Relaxed structures from a DFT study of anatase TiO2 with 1 Hf for Ti in 8 formula units; stress-free

They can include metastable forms, forms that only their symmetry keeps from distorting, and reference structures, such as a clean host or a free molecule. Many lattices were held, and may come from another functional. Learned potentials proposed many of the starting structures, and made any amorphous part.

A crystal, started in the anatase structure (HfTi7O16), relaxed in PBEsol with the lattice free:
{"group": "P-42m", "cell": {"a": 5.367, "c": 9.704}, "sites": [["Hf", "1a", 0, 0, 0], ["O", "2g", 0, 0, 0.2167], ["O", "2h", 0.5, 0.5, 0.213], ["O", "4m", 0, 0.5, 0.2967], ["O", "4n", 0.2509, 0.2509, 0.4598], ["O", "4n", 0.2587, 0.2587, 0.0517], ["Ti", "1d", 0.5, 0.5, 0], ["Ti", "2f", 0, 0.5, 0.5], ["Ti", "4n", 0.2526, 0.2526, 0.2569]]}

A crystal, started in the anatase structure (HfTi7O16), relaxed in r2SCAN+rVV10 with the lattice free:
{"group": "P-42m", "cell": {"a": 5.373, "c": 9.676}, "sites": [["Hf", "1a", 0, 0, 0], ["O", "2g", 0, 0, 0.2172], ["O", "2h", 0.5, 0.5, 0.2135], ["O", "4m", 0, 0.5, 0.2961], ["O", "4n", 0.2509, 0.2509, 0.4602], ["O", "4n", 0.2585, 0.2585, 0.0509], ["Ti", "1d", 0.5, 0.5, 0], ["Ti", "2f", 0, 0.5, 0.5], ["Ti", "4n", 0.2526, 0.2526, 0.2567]]}

A crystal, started in the anatase structure (HfTi7O16), relaxed in LDA with the lattice free:
{"group": "P-42m", "cell": {"a": 5.327, "c": 9.617}, "sites": [["Hf", "1a", 0, 0, 0], ["O", "2g", 0, 0, 0.2174], ["O", "2h", 0.5, 0.5, 0.2132], ["O", "4m", 0, 0.5, 0.2963], ["O", "4n", 0.2509, 0.2509, 0.4604], ["O", "4n", 0.2588, 0.2588, 0.0517], ["Ti", "1d", 0.5, 0.5, 0], ["Ti", "2f", 0, 0.5, 0.5], ["Ti", "4n", 0.2526, 0.2526, 0.2571]]}
